Relaxed point defects in ZnMg3S4 (Pmn21)

Each is one defect in a periodic cell, named by the atoms that it adds and removes. Nearby atoms may have rearranged, and its site needn't be the most stable one. Unless it was free, the lattice is the bulk crystal's, which may come from another functional.

Li in place of one Zn atom (LiMg24S32Zn7, charge +1), loosely relaxed in r2SCAN:
64
Lattice="7.9445 6.8781 -6.4143 7.9445 -6.8781 -6.4143 -7.9445 6.8781 -6.4143" pbc="T T T"
S 5.842 4.516 -16.561
S 10.048 4.516 -16.561
Mg 7.945 5.444 -15.767
S 3.95 5.825 -13.667
S 6.049 2.213 -13.577
S 9.84 2.213 -13.577
S 2.125 2.414 -13.597
S 1.894 9.316 -13.527
S 7.945 5.785 -13.325
Mg 4.011 1.111 -12.857
Mg 11.878 1.111 -12.857
Mg 5.816 4.517 -12.872
Mg 10.073 4.517 -12.871
Mg 3.957 8.104 -12.865
Zn 7.945 1.122 -12.764
Mg 1.99 4.692 -12.839
Zn 0 8.084 -12.824
Mg 2.029 11.58 -12.555
S 0 13.239 -12.451
S 0 0.676 -10.669
Mg 7.945 5.767 -10.692
S 0 8.007 -10.483
S 5.911 -2.294 -10.447
S 9.979 -2.293 -10.447
S 4.052 1.012 -10.404
S 11.838 1.012 -10.405
S 7.945 1.156 -10.432
S -2.021 4.561 -10.382
S 2.022 4.561 -10.382
S 5.87 4.575 -10.411
S 10.019 4.576 -10.41
S 3.99 7.897 -10.423
Mg -2.072 2.197 -9.791
Mg 2.072 2.197 -9.791
Mg 7.945 -1.154 -9.666
Zn 4.063 -1.179 -9.569
Zn 11.827 -1.179 -9.568
Mg 5.981 2.286 -9.574
Mg 9.909 2.286 -9.574
Mg 0 5.729 -9.627
Zn 3.971 5.695 -9.625
Mg -2.013 9.024 -9.592
Mg 2.013 9.024 -9.592
S 3.995 -1.053 -7.253
S -1.91 2.255 -7.324
S 1.911 2.255 -7.324
S -4.017 5.697 -7.272
S 4.018 5.697 -7.272
S 5.82 -4.463 -7.183
S 7.945 -1.003 -7.208
S 0 5.806 -7.185
S 6.05 2.438 -7.112
Li 7.943 -5.158 -6.699
Mg 3.989 1.225 -6.451
Mg -1.983 4.585 -6.49
Mg 1.983 4.585 -6.49
Mg 5.955 -2.186 -6.424
Zn 0 1.301 -6.403
Mg 5.916 4.703 -6.141
S 0 1.269 -4.051
S 3.955 1.019 -4.009
Zn 3.974 -1.183 -3.211
Mg -2.053 2.298 -3.174
Mg 2.053 2.299 -3.173

Li in place of one Zn atom (LiMg60S80Zn19, charge -1), relaxed in r2SCAN:
160
Lattice="-15.8891 0 0 -7.9445 -6.8781 12.8285 -7.9445 13.7562 6.4143" pbc="T T T"
S -15.888 1.18 2.412
S -7.944 1.174 2.368
S -11.91 1.066 2.46
S -3.978 1.066 2.46
S -17.934 4.619 2.463
S -13.843 4.618 2.464
S -9.981 4.615 2.46
S -5.907 4.616 2.46
Zn -11.927 -1.154 3.213
Zn -3.964 -1.154 3.214
Mg -15.889 -1.075 3.192
Mg -7.944 -1.113 3.205
Mg -17.856 2.266 3.201
Mg -13.921 2.266 3.201
Mg -9.943 2.28 3.212
Mg -5.944 2.281 3.211
Zn -11.921 5.72 3.219
Zn -3.967 5.72 3.22
Mg -15.888 5.754 3.193
Mg -7.944 5.767 3.205
S -11.917 -1.178 5.569
S -3.971 -1.178 5.569
S -19.86 5.701 5.573
S -11.917 5.7 5.573
S -15.889 -1.073 5.669
S -7.944 -1.065 5.659
S -17.831 2.267 5.676
S -13.946 2.266 5.676
S -9.875 2.265 5.671
S -6.011 2.265 5.67
S -15.888 5.814 5.658
S -7.944 5.809 5.662
S -21.889 9.127 5.671
S -17.823 9.142 5.671
S -13.952 9.143 5.67
S -9.886 9.126 5.672
Mg -17.864 -2.283 6.421
Mg -13.913 -2.283 6.42
Mg -9.922 -2.283 6.421
Mg -5.966 -2.283 6.421
Mg -19.859 1.11 6.41
Mg -11.917 1.11 6.41
Zn -15.888 1.157 6.414
Zn -7.942 1.154 6.433
Mg -17.864 4.591 6.416
Mg -13.913 4.591 6.415
Mg -9.922 4.595 6.42
Mg -5.965 4.595 6.42
Mg -19.86 7.986 6.416
Zn -15.886 8.035 6.423
Mg -11.917 7.986 6.416
Zn -7.942 8.038 6.425
Mg -21.884 11.479 6.409
Mg -17.873 11.479 6.421
Mg -13.905 11.479 6.42
Mg -9.894 11.479 6.409
S -15.889 1.17 8.776
S -7.944 1.17 8.782
S -23.833 8.047 8.778
S -15.888 8.051 8.772
S -21.795 -2.261 8.866
S -17.933 -2.268 8.878
S -13.845 -2.268 8.877
S -9.983 -2.261 8.867
S -19.863 1.066 8.868
S -11.914 1.066 8.867
S -21.796 4.607 8.876
S -17.926 4.615 8.873
S -13.851 4.615 8.872
S -9.981 4.608 8.876
S -19.858 7.94 8.872
S -11.919 7.939 8.872
S -21.794 11.484 8.876
S -17.926 11.49 8.876
S -13.852 11.489 8.875
S -9.984 11.485 8.877
Mg -17.89 -4.6 9.636
Mg -13.887 -4.6 9.637
Zn -19.868 -1.16 9.644
Zn -11.91 -1.16 9.643
Mg -15.889 -1.119 9.616
Mg -7.944 -1.124 9.634
Mg -21.839 2.275 9.633
Mg -17.883 2.28 9.619
Mg -13.895 2.279 9.62
Mg -9.939 2.276 9.632
Zn -19.861 5.718 9.638
Zn -11.917 5.718 9.638
Mg -23.833 5.764 9.623
Mg -15.888 5.766 9.62
Mg -21.839 9.165 9.624
Mg -17.882 9.162 9.628
Mg -13.896 9.161 9.628
Mg -9.938 9.166 9.624
Mg -21.833 -4.594 9.668
Mg -9.944 -4.594 9.668
S -19.85 -1.147 11.988
S -11.929 -1.147 11.988
S -19.861 5.701 11.983
S -11.917 5.701 11.983
S -21.832 -4.574 12.065
S -17.814 -4.616 12.086
S -13.966 -4.616 12.086
S -9.946 -4.574 12.066
S -23.834 -1.065 12.085
S -15.889 -1.063 12.073
S -21.902 2.27 12.088
S -17.818 2.273 12.073
S -13.963 2.272 12.075
S -9.879 2.271 12.087
S -23.834 5.813 12.078
S -15.889 5.819 12.071
S -25.768 9.139 12.08
S -21.9 9.139 12.08
S -17.821 9.141 12.078
S -13.956 9.142 12.078
Li -23.833 -5.716 12.83
Mg -19.883 -5.746 12.819
Zn -15.89 -5.718 12.847
Mg -11.895 -5.746 12.819
Mg -21.84 -2.305 12.823
Mg -17.871 -2.285 12.829
Mg -13.907 -2.285 12.829
Mg -9.938 -2.305 12.823
Zn -23.836 1.145 12.846
Mg -19.856 1.126 12.832
Mg -11.924 1.126 12.832
Zn -15.892 1.155 12.845
Mg -25.812 4.599 12.842
Mg -21.855 4.599 12.842
Mg -17.862 4.6 12.837
Mg -13.916 4.6 12.837
Zn -23.834 8.036 12.848
Mg -19.859 7.99 12.828
Mg -11.919 7.99 12.829
Zn -15.888 8.036 12.866
S -23.833 1.176 15.196
S -15.889 1.179 15.195
S -23.833 8.053 15.194
S -15.889 8.057 15.196
S -19.859 1.072 15.287
S -11.918 1.072 15.287
S -25.871 4.615 15.293
S -21.796 4.615 15.292
S -17.931 4.615 15.28
S -13.847 4.615 15.28
S -27.801 7.941 15.272
S -19.864 7.941 15.272
Mg -25.828 2.284 16.045
Mg -21.838 2.284 16.044
Mg -13.895 2.294 16.049
Mg -23.833 5.767 16.042
Mg -17.882 2.294 16.05
Zn -27.811 5.727 16.062
Zn -19.856 5.727 16.061
Mg -15.889 5.767 16.078
S -27.804 5.701 18.403
S -19.862 5.701 18.403
S -15.889 5.745 18.477
S -23.834 5.812 18.497
